Relaxed structures from a DFT study of S substituting for Sc at the coincidence interface of Al3Sc(111) with N-terminated WC-type TaN(0001)

They can include metastable forms and reference structures, such as a clean host or a free molecule. Learned potentials proposed many of the starting structures, and made any amorphous part.

A periodic cell (Al54N48SSc17Ta36), relaxed in r2SCAN with the first 36 atoms held:
156
Lattice="8.6688 5.0049 0 -8.6688 5.0049 0 -2.8896 1.6683 22.9648" pbc="T T T"
Ta -2.89 1.668 19.296
Ta -7.229 4.173 19.303
Ta -4.33 4.173 19.303
Ta -1.45 4.173 19.303
Ta 1.45 4.173 19.303
Ta -8.669 6.667 19.303
Ta -5.779 6.673 19.296
Ta -2.89 6.667 19.303
Ta 0 6.673 19.296
Ta 2.89 6.667 19.303
Ta -4.339 9.178 19.303
Ta -1.44 9.178 19.303
N -5.779 3.336 20.667
N -2.89 3.285 20.737
N 0 3.336 20.667
N -10.158 5.864 20.737
N -7.18 5.864 20.737
N -4.378 5.864 20.737
N -1.401 5.864 20.737
N 1.401 5.864 20.737
N 4.379 5.864 20.737
N -5.779 8.29 20.737
N -2.89 8.341 20.667
N 0 8.29 20.737
Al -4.363 2.518 21.874
Al -1.417 2.518 21.874
Al -5.779 4.972 21.874
Al 0 4.972 21.874
Al -7.252 7.523 21.874
Al -4.307 7.523 21.874
Al -1.473 7.523 21.874
Al 1.473 7.523 21.874
Al -2.89 9.977 21.874
Sc -8.669 5.004 22.115
Sc -2.89 5.004 22.115
Sc 2.89 5.004 22.115
Sc -5.78 6.671 1.329
Sc -0.001 6.67 1.32
Sc 5.778 6.67 1.321
Al -0.002 1.641 1.436
Al -4.316 4.179 1.441
Al -1.469 4.182 1.434
Al 1.461 4.18 1.441
Al 4.314 4.182 1.437
Al -2.889 6.646 1.436
Al 2.89 6.643 1.433
Al -1.424 9.187 1.437
Al 1.423 9.186 1.437
Al -1.452 2.496 3.771
Al 1.45 2.498 3.788
Sc -8.668 5.004 3.779
Al -5.78 5.009 3.788
Sc -2.892 5.004 3.78
Al 0 5.013 3.772
Sc 2.889 5 3.78
Al 5.779 5.011 3.772
Al -4.339 7.502 3.788
Al -1.436 7.5 3.772
Al 1.437 7.501 3.77
Al 4.342 7.501 3.771
Al -1.443 0.843 6.134
Al -2.899 3.329 6.132
Al -1.446 5.849 6.133
Al 1.434 5.832 6.132
Al 4.345 5.831 6.133
Al 0.011 8.335 6.133
Sc -0.014 3.345 6.169
Al 2.89 3.287 6.21
Al -7.183 5.861 6.209
Al -4.375 5.861 6.21
Sc -2.874 8.349 6.169
Sc 2.891 8.323 6.17
Sc -2.887 1.667 8.47
Al 0.035 1.684 8.515
Al 1.45 4.134 8.513
Al 4.333 4.134 8.514
Al -7.193 4.199 8.514
Al -4.36 4.194 8.512
Al -1.423 4.16 8.518
Al -2.925 6.689 8.515
Sc 0.001 6.675 8.472
Al 2.892 6.699 8.519
Al -1.463 9.166 8.516
S -5.779 6.667 9.357
Sc -2.861 4.991 10.776
Sc 2.891 5.037 10.774
Sc -0.026 9.995 10.776
Al -4.281 2.486 10.9
Al -1.485 2.467 10.9
Al 1.385 2.539 10.935
Al -5.778 4.935 10.938
Al 0.013 5.059 10.9
Al 5.77 5.059 10.9
Al -4.272 7.544 10.933
Al -1.402 7.472 10.9
Al 1.394 7.491 10.9
N -0.021 3.35 12.043
N 2.891 8.316 12.043
N -2.866 8.356 12.042
N -2.889 3.296 12.112
N -10.149 5.861 12.111
N -7.186 5.861 12.055
N -4.37 5.861 12.055
N -1.408 5.861 12.111
N 1.41 5.86 12.111
N 4.372 5.86 12.111
N -5.778 8.299 12.053
N 0.001 8.301 12.112
Ta -2.889 1.669 13.522
Ta -7.226 4.173 13.495
Ta -4.331 4.173 13.495
Ta -1.448 4.174 13.503
Ta 1.448 4.172 13.495
Ta -8.668 6.671 13.495
Ta -5.779 6.674 13.491
Ta -2.889 6.671 13.495
Ta 0.001 6.674 13.522
Ta 2.89 6.668 13.502
Ta -4.337 9.177 13.494
Ta -1.44 9.179 13.503
N 0 3.337 14.95
N -7.225 5.839 14.948
N -4.333 5.838 14.947
N -5.779 8.343 14.947
N -2.889 8.342 14.95
N -5.779 3.336 14.95
N -2.89 3.343 14.958
N -10.107 5.837 14.958
N -1.45 5.837 14.958
N 1.45 5.835 14.958
N 4.33 5.835 14.958
N 0.001 8.348 14.958
Ta -2.89 1.668 16.406
Ta -7.223 4.171 16.399
Ta -4.335 4.171 16.399
Ta -1.445 4.171 16.402
Ta 1.445 4.169 16.399
Ta -8.667 6.673 16.399
Ta -5.779 6.673 16.398
Ta -2.891 6.673 16.399
Ta 0 6.673 16.406
Ta 2.89 6.673 16.402
Ta -4.334 9.174 16.399
Ta -1.445 9.176 16.402
N -5.779 3.337 17.845
N -2.89 3.34 17.85
N 0.001 3.336 17.845
N -10.11 5.837 17.85
N -7.226 5.838 17.848
N -4.333 5.838 17.848
N -1.448 5.838 17.85
N 1.448 5.836 17.85
N 4.332 5.837 17.85
N -5.779 8.344 17.848
N -2.89 8.341 17.845
N 0.001 8.345 17.85

A periodic cell (Al54N48SSc17Ta36), relaxed in r2SCAN with the first 36 atoms held:
156
Lattice="8.6688 5.0049 0 -8.6688 5.0049 0 -2.8896 1.6683 22.9648" pbc="T T T"
Ta -2.89 1.668 19.296
Ta -7.229 4.173 19.303
Ta -4.33 4.173 19.303
Ta -1.45 4.173 19.303
Ta 1.45 4.173 19.303
Ta -8.669 6.667 19.303
Ta -5.779 6.673 19.296
Ta -2.89 6.667 19.303
Ta 0 6.673 19.296
Ta 2.89 6.667 19.303
Ta -4.339 9.178 19.303
Ta -1.44 9.178 19.303
N -5.779 3.336 20.667
N -2.89 3.285 20.737
N 0 3.336 20.667
N -10.158 5.864 20.737
N -7.18 5.864 20.737
N -4.378 5.864 20.737
N -1.401 5.864 20.737
N 1.401 5.864 20.737
N 4.379 5.864 20.737
N -5.779 8.29 20.737
N -2.89 8.341 20.667
N 0 8.29 20.737
Al -4.363 2.518 21.874
Al -1.417 2.518 21.874
Al -5.779 4.972 21.874
Al 0 4.972 21.874
Al -7.252 7.523 21.874
Al -4.307 7.523 21.874
Al -1.473 7.523 21.874
Al 1.473 7.523 21.874
Al -2.89 9.977 21.874
Sc -8.669 5.004 22.115
Sc -2.89 5.004 22.115
Sc 2.89 5.004 22.115
Sc -2.888 1.693 1.315
Sc -5.774 6.692 1.311
Sc -0.003 6.694 1.311
Al 0.005 1.657 1.423
Al -7.251 4.206 1.417
Al -4.314 4.204 1.421
Al -1.464 4.206 1.417
Al 1.472 4.205 1.418
Al 4.312 4.211 1.423
Al -2.888 6.669 1.421
Al 2.888 6.662 1.424
Al -1.422 9.215 1.424
Al -4.323 2.53 3.747
Al -1.45 2.53 3.745
Al 1.464 2.523 3.736
Al -5.774 5.044 3.745
Al 0 5.044 3.745
Al -4.335 7.539 3.743
Al -1.439 7.54 3.744
Al 1.431 7.529 3.735
Sc -8.664 5.036 3.766
Sc -2.888 5.044 3.75
Sc 2.889 5.036 3.766
Al 5.781 5.052 3.757
Al -1.453 0.875 6.128
Sc 0.036 3.349 6.107
Al -2.887 3.375 6.077
Al 2.911 3.367 6.106
Al -7.211 5.874 6.111
Al -4.321 5.884 6.12
Al -1.454 5.885 6.118
Al 1.437 5.875 6.108
Al 4.346 5.879 6.128
Sc -2.887 8.389 6.133
Al -0.017 8.372 6.107
Sc 2.86 8.355 6.111
Al -4.575 4.277 8.338
Al -1.196 4.278 8.33
Al -0.008 1.747 8.538
Sc -2.889 1.781 8.523
Al -7.258 4.223 8.497
Al 1.484 4.224 8.494
Al 4.371 4.221 8.494
Al 2.902 6.749 8.537
Sc -5.821 6.761 8.491
Sc 0.048 6.761 8.491
Al -1.476 9.227 8.491
Al -2.887 6.743 8.577
S -2.881 4.306 9.802
Sc 2.906 5.011 10.793
Sc -0.016 10.017 10.795
Al 1.483 2.497 10.927
Al 5.778 5.046 10.927
Al -4.341 7.393 10.949
Al 1.405 7.501 10.926
Al -4.23 2.487 11.027
Al -1.55 2.486 11.027
Al -5.714 5.114 10.966
Al -0.065 5.114 10.965
Al -1.437 7.393 10.951
N -5.755 3.351 11.952
N -0.025 3.351 11.953
N -2.889 8.325 11.984
N 4.369 5.836 12.125
N -7.198 5.861 12.093
N -4.375 5.858 12.142
N -1.403 5.858 12.142
N 1.42 5.861 12.095
N -5.782 8.309 12.101
N 0.003 8.309 12.1
N -1.48 10.84 12.125
N -2.889 3.231 12.226
Ta -7.221 4.173 13.495
Ta -4.317 4.173 13.491
Ta -1.462 4.172 13.491
Ta 1.442 4.173 13.495
Ta -2.889 6.647 13.479
Ta -8.67 6.665 13.501
Ta -5.786 6.675 13.527
Ta 0.008 6.675 13.527
Ta 2.891 6.665 13.502
Ta -4.34 9.16 13.504
Ta -1.438 9.159 13.504
Ta 5.78 6.638 13.567
N -5.776 3.335 14.952
N -2.889 3.331 14.971
N -0.003 3.335 14.952
N -7.231 5.831 14.963
N -4.332 5.832 14.956
N -1.447 5.832 14.956
N 1.452 5.831 14.963
N 4.321 5.824 14.975
N -5.782 8.345 14.964
N -2.889 8.329 14.953
N 0.003 8.345 14.964
N -1.431 10.829 14.975
Ta -4.335 4.167 16.401
Ta -1.444 4.167 16.401
Ta 1.443 4.167 16.401
Ta -8.668 6.67 16.404
Ta -5.78 6.67 16.407
Ta -2.889 6.669 16.397
Ta 0.001 6.67 16.407
Ta 2.889 6.67 16.404
Ta 5.779 6.667 16.419
Ta -4.334 9.169 16.404
Ta -1.444 9.169 16.404
Ta 1.447 9.172 16.401
N 0 3.335 17.848
N -2.889 8.338 17.848
N 2.89 8.34 17.848
N -2.89 3.338 17.854
N -7.227 5.835 17.852
N -4.332 5.835 17.852
N -1.448 5.835 17.852
N 1.448 5.835 17.852
N 4.33 5.834 17.855
N -5.78 8.343 17.852
N 0.001 8.342 17.853
N -1.44 10.838 17.855

A slab (Al54N48SSc17Ta36), relaxed in r2SCAN with the first 36 atoms held:
156
Lattice="8.6688 5.0049 0 -8.6688 5.0049 0 0 0 34.59" pbc="T T F"
Ta 0 1.662 13.432
Ta -7.229 4.173 13.432
Ta -4.33 4.173 13.432
Ta -1.45 4.173 13.432
Ta 1.45 4.173 13.432
Ta 4.33 4.173 13.432
Ta 7.229 4.173 13.432
Ta -5.779 6.672 13.426
Ta -2.89 6.667 13.432
Ta 0 6.672 13.426
Ta 2.89 6.667 13.432
Ta 5.779 6.672 13.426
N -5.779 3.336 14.796
N 0 3.336 14.796
N 5.779 3.336 14.796
N -1.489 0.859 14.867
N 1.489 0.859 14.867
N -2.89 3.285 14.867
N 2.89 3.285 14.867
N -4.378 5.864 14.867
N -1.401 5.864 14.867
N 1.401 5.864 14.867
N 4.379 5.864 14.867
N 0 8.29 14.867
Al -4.363 2.518 16.003
Al -1.417 2.518 16.003
Al 1.417 2.518 16.003
Al 4.362 2.518 16.003
Al -5.779 4.972 16.003
Al 0 4.972 16.003
Al 5.779 4.972 16.003
Al -1.473 7.523 16.003
Al 1.473 7.523 16.003
Sc 0 -0.001 16.244
Sc -2.89 5.004 16.244
Sc 2.89 5.004 16.244
N -1.449 0.842 6.5
N 1.442 0.842 6.5
N -5.783 3.344 6.499
N -2.893 3.344 6.5
N -0.003 3.344 6.499
N 2.886 3.344 6.5
N 5.776 3.344 6.499
N -4.338 5.847 6.5
N -1.448 5.847 6.5
N 1.441 5.847 6.5
N 4.331 5.847 6.499
N -0.004 8.349 6.5
Ta -2.889 1.667 7.559
Ta 0.001 1.667 7.557
Ta -7.223 4.169 7.557
Ta -4.333 4.169 7.557
Ta -1.444 4.169 7.557
Ta 1.446 4.169 7.557
Ta 4.335 4.169 7.557
Ta -5.778 6.672 7.559
Ta -2.889 6.671 7.557
Ta 0.001 6.672 7.559
Ta 2.891 6.671 7.557
Ta -1.444 9.174 7.557
N -2.889 3.334 9.134
N 0.001 3.334 9.134
N 2.891 3.334 9.134
N -7.223 5.837 9.134
N -4.333 5.837 9.134
N -1.444 5.837 9.134
N 1.446 5.837 9.135
N 4.335 5.837 9.134
N 7.225 5.837 9.135
N -2.888 8.339 9.134
N 0.001 8.339 9.134
N 2.891 8.339 9.134
Ta -2.89 1.667 10.534
Ta 0 1.668 10.534
Ta 2.89 1.667 10.535
Ta -7.224 4.17 10.534
Ta -4.335 4.17 10.534
Ta -1.445 4.17 10.534
Ta 1.445 4.17 10.534
Ta 4.335 4.17 10.534
Ta 7.224 4.17 10.534
Ta -2.889 6.673 10.534
Ta 0 6.672 10.535
Ta 2.89 6.673 10.534
N -1.442 0.832 11.995
N -5.779 3.336 11.99
N -2.89 3.338 11.996
N 0 3.336 11.99
N 2.89 3.338 11.995
N -7.226 5.837 11.995
N -4.332 5.837 11.995
N -1.447 5.837 11.995
N 1.448 5.837 11.996
N 4.332 5.837 11.995
N -2.889 8.341 11.99
N 0 8.343 11.996
Sc 0.002 3.335 18.413
Sc 5.778 3.335 18.413
Sc 2.89 8.339 18.414
Al -1.468 0.848 18.529
Al 1.469 0.848 18.53
Al -2.889 3.303 18.523
Al 2.889 3.302 18.528
Al -4.357 5.852 18.533
Al -1.42 5.854 18.526
Al 1.421 5.854 18.528
Al 4.361 5.855 18.526
Al -0.001 8.307 18.522
Sc -2.889 1.671 20.869
Al -0.001 1.676 20.859
Al -4.338 4.167 20.86
Al -1.439 4.17 20.856
Al 1.439 4.167 20.859
Al 4.338 4.168 20.858
Al 7.217 4.17 20.857
Sc -5.78 6.67 20.877
Al -2.89 6.681 20.859
Sc -0.001 6.676 20.868
Al 2.89 6.685 20.858
Al 1.446 9.173 20.859
Sc -0.001 0.013 23.241
Al -4.335 2.511 23.223
Al -1.433 2.507 23.219
Al 1.443 2.51 23.235
Al 4.335 2.509 23.236
Al -5.781 4.995 23.236
Sc -2.893 5.017 23.24
Al 0.007 5.003 23.223
Sc 2.888 5.009 23.234
Al 5.769 5.003 23.223
Al -1.458 7.511 23.221
Al 1.444 7.517 23.224
Sc 2.886 8.33 25.548
Sc -0.006 3.342 25.555
Sc 5.778 3.341 25.555
Al -2.89 3.372 25.612
Al -1.447 5.834 25.606
Al 1.478 5.817 25.631
Al 4.293 5.815 25.632
Al 7.217 5.834 25.606
Al -0.007 8.375 25.612
Al 2.888 3.305 25.681
Al 1.468 0.859 25.754
Al -4.365 5.863 25.75
Al -0.069 1.571 27.93
Sc -2.902 1.675 27.913
Al -4.23 4.168 27.944
Al -2.831 6.577 27.929
Sc 0 6.681 27.911
Al 1.327 9.169 27.943
Al -1.425 4.177 28.094
Al 1.406 4.243 28.097
Al 4.361 4.238 28.095
Al 7.192 4.175 28.097
Al 2.884 6.727 28.069
S 2.882 3.027 29.293

A slab (Al54N48SSc17Ta36), relaxed in r2SCAN with the first 36 atoms held:
156
Lattice="8.6688 5.0049 0 -8.6688 5.0049 0 0 0 34.59" pbc="T T F"
Ta 0 1.662 13.432
Ta -7.229 4.173 13.432
Ta -4.33 4.173 13.432
Ta -1.45 4.173 13.432
Ta 1.45 4.173 13.432
Ta 4.33 4.173 13.432
Ta 7.229 4.173 13.432
Ta -5.779 6.672 13.426
Ta -2.89 6.667 13.432
Ta 0 6.672 13.426
Ta 2.89 6.667 13.432
Ta 5.779 6.672 13.426
N -5.779 3.336 14.796
N 0 3.336 14.796
N 5.779 3.336 14.796
N -1.489 0.859 14.867
N 1.489 0.859 14.867
N -2.89 3.285 14.867
N 2.89 3.285 14.867
N -4.378 5.864 14.867
N -1.401 5.864 14.867
N 1.401 5.864 14.867
N 4.379 5.864 14.867
N 0 8.29 14.867
Al -4.363 2.518 16.003
Al -1.417 2.518 16.003
Al 1.417 2.518 16.003
Al 4.362 2.518 16.003
Al -5.779 4.972 16.003
Al 0 4.972 16.003
Al 5.779 4.972 16.003
Al -1.473 7.523 16.003
Al 1.473 7.523 16.003
Sc 0 -0.001 16.244
Sc -2.89 5.004 16.244
Sc 2.89 5.004 16.244
N -1.449 0.842 6.5
N 1.442 0.842 6.5
N -5.783 3.344 6.499
N -2.893 3.344 6.499
N -0.004 3.344 6.499
N 2.886 3.344 6.5
N 5.776 3.344 6.499
N -4.338 5.847 6.5
N -1.448 5.847 6.5
N 1.441 5.847 6.5
N 4.331 5.847 6.5
N -0.003 8.349 6.5
Ta -2.889 1.667 7.559
Ta 0.001 1.667 7.557
Ta -7.223 4.169 7.557
Ta -4.333 4.169 7.557
Ta -1.444 4.169 7.557
Ta 1.446 4.169 7.557
Ta 4.335 4.169 7.557
Ta -5.778 6.672 7.559
Ta -2.889 6.672 7.557
Ta 0.001 6.672 7.559
Ta 2.891 6.672 7.557
Ta -1.444 9.174 7.557
N -2.889 3.334 9.134
N 0.001 3.334 9.134
N 2.891 3.334 9.135
N -7.223 5.837 9.135
N -4.333 5.837 9.135
N -1.444 5.837 9.135
N 1.446 5.837 9.135
N 4.335 5.837 9.134
N 7.225 5.837 9.135
N -2.888 8.339 9.134
N 0.001 8.339 9.134
N 2.891 8.339 9.134
Ta -2.89 1.667 10.534
Ta 0 1.668 10.534
Ta 2.89 1.667 10.535
Ta -7.224 4.17 10.534
Ta -4.334 4.17 10.534
Ta -1.445 4.17 10.534
Ta 1.445 4.17 10.534
Ta 4.335 4.17 10.534
Ta 7.224 4.17 10.534
Ta -2.889 6.673 10.534
Ta 0 6.672 10.535
Ta 2.89 6.673 10.534
N -1.442 0.832 11.996
N -5.779 3.336 11.99
N -2.889 3.338 11.995
N 0 3.336 11.99
N 2.89 3.338 11.996
N -7.226 5.837 11.995
N -4.332 5.837 11.995
N -1.447 5.837 11.996
N 1.448 5.837 11.996
N 4.332 5.837 11.995
N -2.889 8.341 11.99
N 0 8.343 11.996
Sc -0.002 3.336 18.415
Sc -2.887 8.34 18.416
Sc 2.889 8.339 18.415
Al -1.468 0.849 18.527
Al 1.471 0.85 18.531
Al -2.891 3.304 18.523
Al 2.888 3.303 18.527
Al -4.36 5.854 18.533
Al -1.421 5.854 18.525
Al 1.419 5.852 18.525
Al 4.361 5.854 18.523
Al 0 8.309 18.523
Al -0.003 1.676 20.861
Sc 2.888 1.671 20.886
Al -7.219 4.168 20.86
Al -4.344 4.167 20.862
Al -1.446 4.166 20.858
Al 1.437 4.167 20.855
Al 4.339 4.167 20.855
Al -2.89 6.68 20.862
Sc -0.001 6.672 20.863
Al 2.889 6.681 20.85
Sc 5.777 6.671 20.863
Al -1.449 9.171 20.859
Sc 0.009 0.005 23.236
Al -4.345 2.508 23.215
Al -1.446 2.502 23.221
Al 1.436 2.51 23.249
Al 4.34 2.509 23.249
Sc -2.906 5.009 23.236
Al -0.001 5.002 23.224
Sc 2.886 5.002 23.214
Al 5.775 5.002 23.223
Al -1.449 7.506 23.223
Al 1.449 7.514 23.217
Al -5.782 5.007 23.253
Al -1.435 0.838 25.587
Al -2.917 3.369 25.591
Sc -0.036 3.352 25.566
Sc 5.806 3.352 25.569
Al -1.466 5.843 25.59
Al 1.463 5.815 25.594
Al 4.306 5.814 25.592
Sc 2.885 8.314 25.572
Al 0.017 8.373 25.593
Al 2.885 3.315 25.706
Al -7.2 5.846 25.748
Al -4.365 5.844 25.748
Sc -2.92 1.688 27.886
Al -0.109 1.655 27.908
Al 1.477 4.251 27.939
Al 4.291 4.251 27.934
Al -2.794 6.658 27.913
Sc 0.017 6.694 27.891
Al 2.887 6.63 28
Al -7.265 4.211 28.102
Al -4.308 4.212 28.104
Al -1.507 4.199 28.069
Al 7.271 4.199 28.073
S -5.789 5.211 29.48

A slab (Al54N48SSc17Ta36), relaxed in r2SCAN with the first 36 atoms held:
156
Lattice="8.6688 5.0049 0 -8.6688 5.0049 0 0 0 34.59" pbc="T T F"
Ta 0 1.662 13.432
Ta -7.229 4.173 13.432
Ta -4.33 4.173 13.432
Ta -1.45 4.173 13.432
Ta 1.45 4.173 13.432
Ta 4.33 4.173 13.432
Ta 7.229 4.173 13.432
Ta -5.779 6.672 13.426
Ta -2.89 6.667 13.432
Ta 0 6.672 13.426
Ta 2.89 6.667 13.432
Ta 5.779 6.672 13.426
N -5.779 3.336 14.796
N 0 3.336 14.796
N 5.779 3.336 14.796
N -1.489 0.859 14.867
N 1.489 0.859 14.867
N -2.89 3.285 14.867
N 2.89 3.285 14.867
N -4.378 5.864 14.867
N -1.401 5.864 14.867
N 1.401 5.864 14.867
N 4.379 5.864 14.867
N 0 8.29 14.867
Al -4.363 2.518 16.003
Al -1.417 2.518 16.003
Al 1.417 2.518 16.003
Al 4.362 2.518 16.003
Al -5.779 4.972 16.003
Al 0 4.972 16.003
Al 5.779 4.972 16.003
Al -1.473 7.523 16.003
Al 1.473 7.523 16.003
Sc 0 -0.001 16.244
Sc -2.89 5.004 16.244
Sc 2.89 5.004 16.244
N -1.448 0.842 6.499
N 1.441 0.842 6.499
N -5.783 3.344 6.499
N -2.893 3.344 6.499
N -0.004 3.344 6.499
N 2.886 3.343 6.499
N 5.776 3.344 6.499
N -4.338 5.847 6.499
N -1.448 5.847 6.499
N 1.441 5.847 6.499
N 4.331 5.847 6.499
N -0.004 8.348 6.499
Ta 0.001 1.667 7.557
Ta -4.333 4.169 7.557
Ta -1.444 4.169 7.557
Ta 1.446 4.169 7.557
Ta 4.335 4.169 7.557
Ta -5.778 6.672 7.559
Ta -2.889 6.672 7.557
Ta 0.001 6.672 7.559
Ta 2.891 6.672 7.557
Ta 5.78 6.672 7.559
Ta -1.444 9.174 7.557
Ta 1.446 9.174 7.557
N -2.889 3.334 9.135
N 0.001 3.334 9.134
N 2.891 3.335 9.135
N -7.223 5.837 9.135
N -4.333 5.837 9.135
N -1.444 5.837 9.134
N 1.446 5.837 9.135
N 4.335 5.837 9.135
N 7.225 5.837 9.135
N -2.889 8.339 9.134
N 0.001 8.339 9.134
N 2.891 8.339 9.134
Ta -2.89 1.667 10.534
Ta 0 1.668 10.534
Ta 2.89 1.667 10.534
Ta -7.224 4.17 10.534
Ta -4.335 4.17 10.534
Ta -1.445 4.17 10.534
Ta 1.445 4.17 10.534
Ta 4.335 4.17 10.534
Ta 7.224 4.17 10.534
Ta -2.889 6.673 10.534
Ta 0 6.673 10.535
Ta 2.89 6.673 10.534
N -1.442 0.832 11.995
N -5.779 3.336 11.99
N -2.889 3.338 11.995
N 0 3.336 11.991
N 2.89 3.338 11.996
N -7.226 5.837 11.996
N -4.332 5.837 11.995
N -1.447 5.837 11.996
N 1.448 5.837 11.996
N 4.332 5.837 11.995
N -2.889 8.341 11.99
N 0 8.343 11.996
Sc 0 3.336 18.426
Sc 5.777 3.337 18.418
Sc 2.889 8.341 18.418
Al -1.469 0.85 18.522
Al 1.47 0.85 18.527
Al -2.89 3.304 18.518
Al 2.887 3.306 18.529
Al -4.359 5.855 18.527
Al -1.421 5.855 18.529
Al 1.42 5.853 18.533
Al 4.356 5.855 18.521
Al -0.002 8.306 18.522
Sc 5.771 6.672 20.843
Al -0.001 1.679 20.865
Al -7.213 4.166 20.862
Al -4.338 4.166 20.858
Al -1.439 4.168 20.866
Al 1.432 4.165 20.889
Al 4.328 4.167 20.861
Al 7.214 4.175 20.857
Sc -5.779 6.67 20.872
Al -2.89 6.69 20.862
Sc -0.007 6.68 20.876
Al 2.881 6.678 20.863
Al -4.329 2.505 23.219
Al -1.411 2.525 23.216
Sc -8.645 4.995 23.213
Sc -2.891 5.04 23.214
Sc 2.897 5.017 23.24
Al 5.776 5.016 23.216
Al 1.398 2.522 23.302
Al 4.32 2.519 23.255
Al -5.771 5.004 23.257
Al -0.011 4.962 23.312
Al -1.447 7.521 23.256
Al 1.45 7.497 23.253
Al -2.936 3.43 25.514
Al 7.259 5.757 25.504
Al 1.461 0.873 25.628
Sc -5.751 3.325 25.596
Sc 5.768 3.377 25.595
Al 4.302 5.829 25.623
Al -1.416 5.85 25.63
Al 2.807 3.362 25.655
Al -4.272 5.847 25.654
Al 1.419 5.774 25.657
Al 0.028 8.409 25.656
S -0.882 2.814 26.477
Sc -2.847 1.703 27.874
Sc -5.734 6.679 27.952
Sc 0.02 6.724 27.956
Al -7.205 4.206 28.075
Al -4.263 4.216 28.069
Al 1.458 4.189 28.111
Al 4.299 4.199 28.058
Al 7.293 4.22 28.076
Al -2.857 6.694 28.085
Al 2.892 6.655 28.068
Al 0.06 1.637 28.484
Al -1.457 4.258 28.458
